Relaxed structures: Sr4Sb2O

Films of Sr4Sb2O with (100) faces were cut to different thicknesses. Each has the bulk's composition, and bare surfaces. Indices refer to the conventional cell of the ordered crystal (I4mm). The in-plane lattice was held at the bulk's, and all atoms relaxed.

The (100) surface of Sr4Sb2O (I4mm), 4.9 Å film, relaxed in r2SCAN (VASP):
14
Lattice="17.3625 0 0 0 4.9857 0 0 0 15.4656" pbc="T T F"
Sr 1.905 2.493 5.435
Sr 6.508 0 5.688
O 6.917 2.493 6.036
Sb 16.296 2.493 6.59
Sb 3.413 0 6.751
Sr 8.956 2.493 7.274
Sr 14.123 0 7.443
Sr 5.441 2.493 8.023
Sr 0.275 0 8.191
Sb 12.094 2.493 8.715
Sb 7.614 0 8.875
O 15.599 0 9.43
Sr 15.189 2.493 9.777
Sr 10.586 0 10.03

The (100) surface of Sr4Sb2O (I4mm), 4.9 Å film, relaxed in PBEsol (VASP):
14
Lattice="17.2017 0 0 0 4.9313 0 0 0 15.4656" pbc="T T F"
Sr 1.905 2.466 5.497
Sr 6.42 0 5.705
O 6.829 2.466 6.051
Sb 16.16 2.466 6.627
Sb 3.383 0 6.826
Sr 8.879 2.466 7.226
Sr 14.004 0 7.419
Sr 5.403 2.466 8.047
Sr 0.278 0 8.24
Sb 11.983 2.466 8.64
Sb 7.56 0 8.839
O 15.43 0 9.415
Sr 15.021 2.466 9.761
Sr 10.506 0 9.968

The (100) surface of Sr4Sb2O (I4mm), 7.4 Å film, relaxed in r2SCAN (VASP):
21
Lattice="17.3625 0 0 0 4.9857 0 0 0 17.9313" pbc="T T F"
Sr 14.403 0 6.208
Sr 5.987 0 6.357
O 6.429 2.493 6.534
Sb 12.088 2.493 6.536
Sb 16.725 2.493 6.54
Sr 2.412 2.493 6.831
Sr 8.901 2.493 6.816
Sb 3.495 0 8.966
Sb 8.217 0 8.966
Sr 11.785 0 8.966
O 14.423 0 8.966
Sr 16.979 0 8.966
Sr 5.896 2.493 8.966
Sr 14.392 2.493 8.966
Sr 2.412 2.493 11.101
Sr 8.901 2.493 11.115
O 6.429 2.493 11.397
Sb 12.088 2.493 11.396
Sb 16.725 2.493 11.391
Sr 5.987 0 11.574
Sr 14.403 0 11.723

The (100) surface of Sr4Sb2O (I4mm), 7.4 Å film, relaxed in PBEsol (VASP):
21
Lattice="17.2017 0 0 0 4.9313 0 0 0 17.9313" pbc="T T F"
Sr 14.271 0 6.264
Sr 5.922 0 6.362
O 6.37 2.466 6.554
Sb 11.983 2.466 6.586
Sb 16.569 2.466 6.567
Sr 8.802 2.466 6.831
Sr 2.409 2.466 6.853
Sb 3.454 0 8.966
Sb 8.128 0 8.966
Sr 11.66 0 8.966
O 14.301 0 8.966
Sr 16.848 0 8.966
Sr 5.829 2.466 8.966
Sr 14.271 2.466 8.966
Sr 2.409 2.466 11.079
Sr 8.802 2.466 11.101
Sb 11.983 2.466 11.345
O 6.37 2.466 11.377
Sb 16.569 2.466 11.365
Sr 5.922 0 11.569
Sr 14.271 0 11.667

The (100) surface of Sr4Sb2O (I4mm), 9.9 Å film, relaxed in r2SCAN (VASP):
28
Lattice="17.3625 0 0 0 4.9857 0 0 0 20.3969" pbc="T T F"
Sr 6.098 0 6.305
Sr 14.356 0 6.267
O 6.502 2.493 6.399
Sb 16.683 2.493 6.618
Sr 2.398 2.493 6.705
Sb 12.087 2.493 6.742
Sr 8.907 2.493 6.909
Sb 3.483 0 8.523
Sr 5.829 2.493 8.844
Sr 17.202 0 8.87
Sb 8.215 0 8.973
Sr 11.686 0 8.962
Sr 14.433 2.493 8.972
O 14.4 0 9.08
O 5.719 2.493 11.317
Sr 5.752 0 11.425
Sr 3.005 2.493 11.435
Sb 16.896 2.493 11.424
Sr 8.521 2.493 11.527
Sr 14.51 0 11.553
Sb 12.165 2.493 11.873
Sr 0.226 0 13.487
Sb 3.406 0 13.655
Sr 11.079 0 13.692
Sb 8.001 0 13.779
O 15.184 0 13.998
Sr 5.674 2.493 14.13
Sr 14.779 2.493 14.092

The (100) surface of Sr4Sb2O (I4mm), 9.9 Å film, relaxed in PBEsol (VASP):
28
Lattice="17.2017 0 0 0 4.9313 0 0 0 20.3969" pbc="T T F"
Sr 6.019 0 6.342
Sr 14.231 0 6.335
O 6.432 2.466 6.441
Sb 16.54 2.466 6.666
Sr 2.394 2.466 6.752
Sb 11.976 2.466 6.781
Sr 8.816 2.466 6.929
Sb 3.446 0 8.578
Sr 17.053 0 8.896
Sr 5.774 2.466 8.863
Sb 8.13 0 8.981
Sr 11.57 0 8.984
Sr 14.301 2.466 8.986
O 14.279 0 9.068
O 5.678 2.466 11.329
Sr 5.701 0 11.411
Sr 2.969 2.466 11.412
Sb 16.731 2.466 11.416
Sr 14.375 0 11.534
Sr 8.452 2.466 11.5
Sb 12.047 2.466 11.819
Sr 0.215 0 13.468
Sb 3.376 0 13.616
Sr 10.994 0 13.645
Sb 7.939 0 13.731
O 15.033 0 13.956
Sr 5.63 2.466 14.062
Sr 14.62 2.466 14.054

The (100) surface of Sr4Sb2O (I4mm), 12.3 Å film, relaxed in r2SCAN (VASP):
35
Lattice="17.3625 0 0 0 4.9857 0 0 0 22.8626" pbc="T T F"
Sr 14.413 0 6.146
Sr 6.053 0 6.363
O 6.474 2.493 6.536
Sb 12.075 2.493 6.547
Sb 16.743 2.493 6.487
Sr 2.429 2.493 6.739
Sr 8.904 2.493 6.968
Sb 3.449 0 8.715
Sr 14.463 2.493 8.843
Sr 11.768 0 8.895
O 14.492 0 8.886
Sr 17.159 0 8.86
Sr 5.797 2.493 8.927
Sb 8.192 0 9.097
Sr 5.713 0 11.431
Sr 14.517 0 11.431
Sr 2.84 2.493 11.431
O 5.391 2.493 11.431
Sr 8.996 2.493 11.431
Sb 12.185 2.493 11.431
Sb 16.892 2.493 11.431
Sb 8.192 0 13.766
Sr 5.797 2.493 13.936
Sr 11.768 0 13.968
O 14.492 0 13.977
Sr 17.159 0 14.003
Sr 14.463 2.493 14.019
Sb 3.449 0 14.148
Sr 8.904 2.493 15.894
Sr 2.429 2.493 16.123
O 6.474 2.493 16.327
Sb 12.075 2.493 16.316
Sb 16.743 2.493 16.376
Sr 6.053 0 16.499
Sr 14.413 0 16.717

The (100) surface of Sr4Sb2O (I4mm), 12.3 Å film, relaxed in PBEsol (VASP):
35
Lattice="17.2017 0 0 0 4.9313 0 0 0 22.8626" pbc="T T F"
Sr 14.282 0 6.223
Sr 5.991 0 6.412
Sb 16.589 2.466 6.543
O 6.421 2.466 6.577
Sb 11.974 2.466 6.6
Sr 2.416 2.466 6.793
Sr 8.822 2.466 7.01
Sb 3.415 0 8.754
Sr 11.65 0 8.923
O 14.36 0 8.904
Sr 17.009 0 8.895
Sr 5.74 2.466 8.95
Sr 14.329 2.466 8.878
Sb 8.111 0 9.123
Sr 5.655 0 11.431
Sr 14.378 0 11.431
Sr 2.816 2.466 11.431
O 5.339 2.466 11.431
Sr 8.898 2.466 11.431
Sb 12.066 2.466 11.431
Sb 16.731 2.466 11.431
Sb 8.111 0 13.739
Sr 11.65 0 13.939
Sr 5.74 2.466 13.913
O 14.36 0 13.959
Sr 17.009 0 13.967
Sr 14.329 2.466 13.985
Sb 3.415 0 14.108
Sr 8.822 2.466 15.853
Sr 2.416 2.466 16.07
O 6.421 2.466 16.286
Sb 11.974 2.466 16.263
Sb 16.589 2.466 16.319
Sr 5.991 0 16.451
Sr 14.282 0 16.64
